Relaxed surfaces of InZn4AsSe4 (P1)

Miller indices refer to the conventional cell with roughly a = 5.7 Å, b = 7.0 Å, c = 7.0 Å, alpha = 80.4°, beta = 65.9°, gamma = 65.9°. A slab's termination, or an adsorbate's site, needn't be the most stable one. Unless it was free, the lattice is the bulk crystal's, which may come from another functional.

A (013) slab (6 As, 6 In, 24 Se and 24 Zn atoms), relaxed in r2SCAN+rVV10 with the first 20 atoms held:
60
Lattice="5.7334 0 0 0.0245 20.297 0 0 0 24.6678" pbc="T T F"
Se 4.231 16.222 11.228
Zn 2.877 1.967 11.326
Zn 2.805 6.056 11.323
Se 4.35 8.014 11.336
In 2.925 10.227 11.315
As 4.41 12.292 11.335
Zn 2.882 14.125 11.302
Se 4.324 20.287 11.332
Se 4.236 4.019 11.411
Zn 2.869 18.293 11.376
Se 1.347 2.013 13.257
In 0.066 16.315 13.344
Zn 5.756 20.213 13.331
Zn 5.719 4.084 13.405
Se 1.44 6.078 13.361
Zn 0.018 8.055 13.355
Se 1.377 10.107 13.44
Zn 5.679 12.144 13.352
Se 1.49 14.102 13.365
As 1.551 18.38 13.364
As 4.577 0.103 6.944
Se 4.277 4.059 7.094
Se 4.405 8.132 7.124
Se 4.395 12.148 7.144
Se 4.409 16.102 7.179
Zn 3.279 1.938 7.714
Zn 3.211 6.143 7.746
Zn 3.276 10.122 7.738
In 3.281 18.388 7.687
Zn 3.246 14.098 7.835
In 0.036 4.141 9.227
Zn 5.696 8.058 9.187
Se 1.352 10.142 9.201
Zn 5.731 16.166 9.238
Zn 5.589 20.289 9.17
Se 1.451 1.905 9.322
As 1.485 6.225 9.339
Zn 5.632 12.172 9.263
Se 1.398 14.176 9.33
Se 1.339 18.237 9.406
Se 4.196 8.126 15.278
In 2.905 2.1 15.416
As 4.342 4.191 15.361
Zn 2.822 6.039 15.43
Se 4.292 12.161 15.376
Zn 2.746 18.204 15.441
Se 4.319 20.164 15.361
Zn 2.837 14.127 15.477
Se 4.227 16.193 15.46
Zn 2.776 10.2 15.58
Zn 0.329 4.018 16.94
Zn 0.41 12.108 16.935
Zn 0.419 16.224 16.923
Zn 0.413 20.22 16.908
In 0.413 8.255 17.012
Se 1.502 14.204 17.487
Se 1.443 1.96 17.59
Se 1.567 5.996 17.553
Se 1.535 18.235 17.563
As 1.699 10.288 17.762

A (203) slab (6 As, 6 In, 24 Se and 24 Zn atoms), relaxed in r2SCAN+rVV10 with the first 20 atoms held:
60
Lattice="7.0315 0 0 2.3352 16.5611 0 0 0 24.667" pbc="T T F"
Se 6.944 12.406 11.225
Zn 6.971 0.051 11.295
Se 7.02 2.503 11.337
Zn 4.712 3.378 11.327
As 4.823 5.763 11.344
In 2.422 6.602 11.316
Se 2.298 9.232 11.343
Zn 6.973 9.946 11.366
Zn 4.598 13.244 11.357
Se 4.605 15.732 11.414
Se 3.433 2.472 13.253
Zn 5.794 6.678 13.322
In 8.277 13.229 13.344
Zn 3.461 0.012 13.393
Zn 1.087 3.31 13.384
Se 1.093 5.798 13.442
Se 5.844 9.13 13.364
Zn 3.536 10.005 13.354
As 3.646 12.39 13.371
Se 8.153 15.859 13.37
As 2.629 9.171 6.934
Se 4.768 5.859 7.148
Se 4.648 15.778 7.097
Se 7.095 2.572 7.165
Se 6.993 12.565 7.16
Zn 2.674 6.918 7.691
In 7.429 10.067 7.684
Zn 0.222 0.27 7.779
Zn 5.029 3.591 7.779
Zn 4.884 13.497 7.81
Zn 3.396 9.898 9.125
Se 1.095 5.8 9.191
Zn 8.175 13.285 9.208
In 5.919 16.55 9.249
Se 3.443 2.607 9.32
Zn 1.049 3.316 9.258
Zn 5.737 6.566 9.269
Se 3.446 12.387 9.34
As 8.295 15.663 9.348
Se 5.755 9.078 9.411
Se 2.229 9.083 15.263
As 7.129 2.413 15.361
In 4.754 3.312 15.419
Se 4.642 5.943 15.402
Se 6.915 12.392 15.441
Zn 4.571 13.279 15.406
Se 4.626 15.739 15.384
Zn 6.982 0.034 15.497
Zn 2.259 6.61 15.488
Zn 6.884 9.856 15.534
Zn 3.8 0.244 16.909
Zn 1.411 3.569 16.923
Zn 8.428 13.525 16.905
Zn 6.2 6.961 16.988
In 3.902 10.097 16.989
Se 1.247 5.866 17.544
Se 3.505 12.603 17.544
Se 8.204 15.795 17.527
Se 3.514 2.534 17.587
As 6.134 9.207 17.758

A (2-10) slab (6 As, 6 In, 24 Se and 24 Zn atoms), relaxed in r2SCAN+rVV10 with the first 20 atoms held:
60
Lattice="7.0274 0 0 2.3552 16.5747 0 0 0 24.6219" pbc="T T F"
Zn 3.541 9.934 11.243
Se 8.256 10.845 11.224
Zn 3.484 0.066 11.264
As 1.178 0.679 11.301
In 1.152 3.223 11.294
Se 5.735 4.207 11.29
Zn 5.855 6.698 11.348
Se 3.519 7.466 11.297
Zn 8.222 13.305 11.332
Se 5.914 14.15 11.371
Se 4.733 0.902 13.251
Zn 2.316 6.697 13.291
As 7.037 7.31 13.328
In 7.012 9.853 13.321
Se 4.567 10.838 13.317
Se 2.352 14.097 13.324
Zn 2.373 16.565 13.27
Zn 4.699 3.361 13.359
Se 2.391 4.206 13.398
Zn 4.688 13.329 13.375
As 5.726 3.875 6.893
Se 1.149 0.792 7.12
Se 3.307 7.47 7.137
Se 8.127 10.746 7.083
Se 5.857 14.156 7.093
In 5.558 6.274 7.63
Zn 0.812 3.123 7.672
Zn 7.881 13.014 7.725
Zn 3.194 9.811 7.754
Zn 5.575 16.454 7.796
Zn 4.777 3.345 9.078
Zn 7.045 10.028 9.148
Zn 0.092 0.153 9.218
Se 2.4 4.208 9.196
In 4.684 13.185 9.226
Se 4.747 0.879 9.317
Zn 2.368 6.682 9.258
Se 7.081 7.532 9.344
As 4.743 10.647 9.302
Se 2.255 14.197 9.28
Se 1.086 0.926 15.316
Se 5.888 4.183 15.332
Se 3.578 7.541 15.265
As 5.92 13.952 15.325
Zn 5.909 6.667 15.353
Zn 3.559 10.008 15.441
Se 8.259 10.853 15.429
Zn 8.239 13.373 15.427
In 5.872 16.492 15.406
Zn 1.235 3.421 15.545
Zn 4.335 3.203 16.889
Zn 6.652 9.796 16.882
Zn 4.392 13.08 16.882
Zn 9.091 16.316 16.891
In 2.05 6.298 16.976
Se 4.716 0.871 17.519
Se 6.838 7.494 17.505
Se 4.571 10.741 17.507
Se 2.296 14.045 17.511
As 2.222 3.897 17.723

A (03-1) slab (6 As, 6 In, 24 Se and 24 Zn atoms), relaxed in r2SCAN+rVV10 with the first 20 atoms held:
60
Lattice="5.7334 0 0 0.0002 20.2893 0 0 0 24.7077" pbc="T T F"
Se 4.35 10.141 11.229
Se 4.241 1.95 11.294
Se 4.222 6.191 11.318
Zn 0.018 8.122 11.272
Zn 0.008 12.204 11.251
Se 4.31 14.203 11.324
Zn 5.674 16.241 11.301
In 0.056 4.076 11.413
As 4.406 18.258 11.449
Zn 5.724 20.246 11.361
Zn 2.81 2.039 13.331
Se 1.377 8.038 13.324
Se 1.357 12.279 13.348
Zn 2.887 14.21 13.301
Se 1.486 16.229 13.259
Zn 2.878 18.292 13.281
Se 1.445 0.001 13.354
Zn 2.86 6.044 13.39
In 2.926 10.163 13.443
As 1.541 4.056 13.478
As 4.097 6.083 6.895
Se 4.175 10.018 7.119
Se 4.139 14.286 7.123
Se 4.268 18.281 7.076
Se 4.227 2.038 7.156
Zn 5.276 4.213 7.666
Zn 5.34 7.89 7.724
Zn 5.336 16.241 7.74
Zn 5.321 0.057 7.756
In 5.436 12.116 7.787
Zn 2.997 6.127 9.01
Zn 2.918 2.121 9.165
Se 1.469 4.087 9.215
Zn 2.827 10.085 9.179
Se 1.406 0.129 9.323
Se 1.446 8.075 9.312
Zn 2.898 14.143 9.267
Se 1.415 16.152 9.293
As 1.601 12.147 9.441
In 2.949 18.296 9.356
Se 4.455 2.046 15.263
Se 4.254 14.128 15.335
Se 4.267 18.336 15.343
Zn 0.079 4.186 15.368
Se 4.345 6.124 15.368
Zn 0.061 20.235 15.374
Zn 0.015 8.187 15.461
As 4.4 10.154 15.524
Zn 0.023 12.126 15.51
In 0.129 16.191 15.577
In 2.454 2.095 16.839
Zn 2.509 6.241 16.866
Zn 2.499 10.173 16.937
Zn 2.454 14.242 17.006
Zn 2.508 18.087 16.977
Se 1.322 8.14 17.537
Se 1.352 12.19 17.539
Se 1.315 20.216 17.489
Se 1.3 4.222 17.569
As 1.365 16.212 17.828
